Relaxed structures: Pb(001) on CaWO4(001) (scheelite structure)

The metal film is strained to fit the substrate, and the learned potential PET-MAD placed it. DFT then relaxed the substrate's upper half and the film's two nearest planes, with the rest of the film rigid.

The interface (16 Ca, 64 O, 36 Pb and 16 W atoms), relaxed in r2SCAN+rVV10:
132
Lattice="10.4331 0 0 0 10.4331 0 0 0 32.1025" pbc="T T F"
O 4.069 0.885 5.5
O 9.285 0.885 5.5
O 1.153 4.341 5.501
O 6.37 4.341 5.501
O 4.069 6.101 5.5
O 9.285 6.101 5.5
O 1.153 9.557 5.501
O 6.37 9.557 5.501
W 0.002 0.004 6.503
W 5.219 0.004 6.503
Ca 2.61 2.612 6.505
Ca 7.827 2.612 6.505
W 0.002 5.221 6.503
W 5.219 5.221 6.503
Ca 2.61 7.829 6.505
Ca 7.827 7.829 6.505
O 0.915 1.295 7.402
O 6.132 1.295 7.402
O 4.304 3.931 7.402
O 9.52 3.931 7.402
O 0.915 6.512 7.402
O 6.132 6.512 7.402
O 4.304 9.147 7.402
O 9.52 9.147 7.402
O 3.473 1.25 8.287
O 8.69 1.25 8.287
O 1.745 3.975 8.285
O 6.961 3.975 8.285
O 3.473 6.466 8.287
O 8.69 6.466 8.287
O 1.745 9.191 8.285
O 6.961 9.191 8.285
W 2.61 0.003 9.245
W 7.826 0.003 9.245
Ca 0.001 2.611 9.237
Ca 5.218 2.611 9.237
W 2.61 5.219 9.245
W 7.826 5.219 9.245
Ca 0.001 7.827 9.237
Ca 5.218 7.827 9.237
O 1.349 0.814 10.221
O 6.566 0.814 10.221
O 3.867 4.403 10.221
O 9.084 4.403 10.221
O 1.349 6.03 10.221
O 6.566 6.03 10.221
O 3.867 9.62 10.221
O 9.084 9.62 10.221
O 3.837 1.787 11.102
O 9.055 1.788 11.104
O 1.377 3.427 11.1
O 6.588 3.427 11.109
O 3.835 7.003 11.106
O 9.05 7.004 11.108
O 1.376 8.644 11.104
O 6.592 8.645 11.108
Ca 5.215 0.002 12.072
Ca 10.431 0.001 12.068
W 2.606 2.607 12.101
W 7.822 2.607 12.103
Ca 5.213 5.215 12.075
Ca 10.429 5.215 12.068
W 2.604 7.824 12.104
W 7.821 7.825 12.108
O 1.717 1.361 13.043
O 3.495 3.849 13.049
O 3.501 9.063 13.05
O 6.935 1.366 13.053
O 8.705 3.852 13.051
O 1.714 6.581 13.051
O 6.929 6.585 13.057
O 8.715 9.066 13.053
O 4.283 1.321 13.897
O 9.5 1.317 13.902
O 0.926 3.892 13.872
O 6.139 3.902 13.912
O 4.28 6.529 13.904
O 9.498 6.532 13.901
O 0.934 9.11 13.885
O 6.148 9.116 13.898
Ca 2.61 0.001 14.84
W 0.002 2.611 14.774
W 5.207 2.611 14.791
W -0.001 7.826 14.773
W 5.213 7.825 14.777
Ca 7.82 0.009 14.854
Ca 2.6 5.208 14.85
Ca 7.819 5.217 14.86
O 1.155 1.741 15.789
O 6.344 1.737 15.816
O 4.062 3.48 15.812
O 9.303 3.488 15.8
O 1.138 6.958 15.803
O 6.347 6.962 15.813
O 4.077 8.7 15.805
O 9.3 8.706 15.8
Pb 8.353 8.037 18.731
Pb 1.453 1.017 18.76
Pb 4.874 1.027 18.813
Pb 8.37 1.02 18.797
Pb 1.459 4.589 18.824
Pb 4.889 4.609 18.754
Pb 8.345 4.606 18.785
Pb 1.45 8.041 18.775
Pb 4.875 8.043 18.792
Pb 6.636 2.821 21.038
Pb 10.107 2.816 21.02
Pb 3.162 2.822 21.054
Pb 3.159 6.302 21.123
Pb 6.628 6.309 21.087
Pb 10.108 6.301 21.065
Pb 3.157 9.761 21.131
Pb 6.636 9.769 21.111
Pb 10.108 9.759 21.07
Pb 1.414 1.08 23.73
Pb 4.892 1.08 23.73
Pb 8.37 1.08 23.73
Pb 1.414 4.557 23.73
Pb 4.892 4.557 23.73
Pb 8.37 4.557 23.73
Pb 1.414 8.035 23.73
Pb 4.892 8.035 23.73
Pb 8.37 8.035 23.73
Pb 3.153 2.819 26.207
Pb 6.631 2.819 26.207
Pb 10.108 2.819 26.207
Pb 3.153 6.296 26.207
Pb 6.631 6.296 26.207
Pb 10.108 6.296 26.207
Pb 3.153 9.774 26.207
Pb 6.631 9.774 26.207
Pb 10.108 9.774 26.207

The strained film alone (36 Pb atoms), relaxed in r2SCAN+rVV10:
36
Lattice="10.4331 0 0 0 10.4331 0 0 0 32.1025" pbc="T T F"
Pb 8.353 8.037 18.731
Pb 1.453 1.017 18.76
Pb 4.874 1.027 18.813
Pb 8.37 1.02 18.797
Pb 1.459 4.589 18.824
Pb 4.889 4.609 18.754
Pb 8.345 4.606 18.785
Pb 1.45 8.041 18.775
Pb 4.875 8.043 18.792
Pb 6.636 2.821 21.038
Pb 10.107 2.816 21.02
Pb 3.162 2.822 21.054
Pb 3.159 6.302 21.123
Pb 6.628 6.309 21.087
Pb 10.108 6.301 21.065
Pb 3.157 9.761 21.131
Pb 6.636 9.769 21.111
Pb 10.108 9.759 21.07
Pb 1.414 1.08 23.73
Pb 4.892 1.08 23.73
Pb 8.37 1.08 23.73
Pb 1.414 4.557 23.73
Pb 4.892 4.557 23.73
Pb 8.37 4.557 23.73
Pb 1.414 8.035 23.73
Pb 4.892 8.035 23.73
Pb 8.37 8.035 23.73
Pb 3.153 2.819 26.207
Pb 6.631 2.819 26.207
Pb 10.108 2.819 26.207
Pb 3.153 6.296 26.207
Pb 6.631 6.296 26.207
Pb 10.108 6.296 26.207
Pb 3.153 9.774 26.207
Pb 6.631 9.774 26.207
Pb 10.108 9.774 26.207

The substrate's slab alone (16 Ca, 64 O and 16 W atoms), relaxed in r2SCAN+rVV10:
96
Lattice="10.4331 0 0 0 10.4331 0 0 0 32.1025" pbc="T T F"
O 4.069 0.885 5.5
O 9.285 0.885 5.5
O 1.153 4.341 5.501
O 6.37 4.341 5.501
O 4.069 6.101 5.5
O 9.285 6.101 5.5
O 1.153 9.557 5.501
O 6.37 9.557 5.501
W 0.002 0.004 6.503
W 5.219 0.004 6.503
Ca 2.61 2.612 6.505
Ca 7.827 2.612 6.505
W 0.002 5.221 6.503
W 5.219 5.221 6.503
Ca 2.61 7.829 6.505
Ca 7.827 7.829 6.505
O 0.915 1.295 7.402
O 6.132 1.295 7.402
O 4.304 3.931 7.402
O 9.52 3.931 7.402
O 0.915 6.512 7.402
O 6.132 6.512 7.402
O 4.304 9.147 7.402
O 9.52 9.147 7.402
O 3.473 1.25 8.287
O 8.69 1.25 8.287
O 1.745 3.975 8.285
O 6.961 3.975 8.285
O 3.473 6.466 8.287
O 8.69 6.466 8.287
O 1.745 9.191 8.285
O 6.961 9.191 8.285
W 2.61 0.003 9.245
W 7.826 0.003 9.245
Ca 0.001 2.611 9.237
Ca 5.218 2.611 9.237
W 2.61 5.219 9.245
W 7.826 5.219 9.245
Ca 0.001 7.827 9.237
Ca 5.218 7.827 9.237
O 1.349 0.814 10.221
O 6.566 0.814 10.221
O 3.867 4.403 10.221
O 9.084 4.403 10.221
O 1.349 6.03 10.221
O 6.566 6.03 10.221
O 3.867 9.62 10.221
O 9.084 9.62 10.221
O 3.843 1.789 11.102
O 9.059 1.789 11.102
O 1.375 3.428 11.101
O 6.592 3.428 11.101
O 3.843 7.005 11.102
O 9.059 7.005 11.102
O 1.375 8.645 11.101
O 6.592 8.645 11.101
Ca 0.001 0.001 12.074
Ca 5.218 0.001 12.074
W 2.609 2.609 12.097
W 7.826 2.609 12.097
Ca 0.001 5.217 12.074
Ca 5.218 5.217 12.074
W 2.609 7.825 12.097
W 7.826 7.825 12.097
O 1.726 1.36 13.041
O 6.943 1.36 13.041
O 3.492 3.858 13.04
O 8.708 3.858 13.04
O 1.726 6.576 13.041
O 6.943 6.576 13.041
O 3.492 9.075 13.04
O 8.708 9.075 13.04
O 4.29 1.326 13.908
O 9.506 1.326 13.908
O 0.93 3.892 13.908
O 6.146 3.892 13.908
O 4.29 6.543 13.908
O 9.506 6.543 13.908
O 0.93 9.108 13.908
O 6.146 9.108 13.908
Ca 2.61 0 14.812
Ca 7.827 0 14.812
W 0.003 2.608 14.805
W 5.219 2.608 14.805
Ca 2.61 5.217 14.812
Ca 7.827 5.217 14.812
W 0.003 7.825 14.805
W 5.219 7.825 14.805
O 1.143 1.72 15.811
O 6.36 1.72 15.811
O 4.08 3.496 15.812
O 9.296 3.496 15.812
O 1.143 6.937 15.811
O 6.36 6.937 15.811
O 4.08 8.713 15.812
O 9.296 8.713 15.812

The strained film alone (36 Pb atoms), relaxed in r2SCAN+rVV10:
36
Lattice="10.4331 0 0 0 10.4331 0 0 0 32.1025" pbc="T T F"
Pb 1.428 1.073 18.007
Pb 4.905 1.073 18.007
Pb 8.383 1.073 18.007
Pb 1.428 4.551 18.007
Pb 4.905 4.551 18.007
Pb 8.383 4.551 18.007
Pb 1.428 8.029 18.007
Pb 4.905 8.029 18.007
Pb 8.383 8.029 18.007
Pb 3.167 2.813 20.298
Pb 6.644 2.813 20.298
Pb 10.122 2.813 20.298
Pb 3.167 6.29 20.298
Pb 6.644 6.29 20.298
Pb 10.122 6.29 20.298
Pb 3.167 9.768 20.298
Pb 6.644 9.768 20.298
Pb 10.122 9.768 20.298
Pb 1.429 1.076 22.943
Pb 4.907 1.076 22.943
Pb 8.384 1.076 22.943
Pb 1.429 4.553 22.943
Pb 4.907 4.553 22.943
Pb 8.384 4.553 22.943
Pb 1.429 8.031 22.943
Pb 4.907 8.031 22.943
Pb 8.384 8.031 22.943
Pb 3.168 2.815 25.42
Pb 6.646 2.815 25.42
Pb 10.123 2.815 25.42
Pb 3.168 6.292 25.42
Pb 6.646 6.292 25.42
Pb 10.123 6.292 25.42
Pb 3.168 9.77 25.42
Pb 6.646 9.77 25.42
Pb 10.123 9.77 25.42
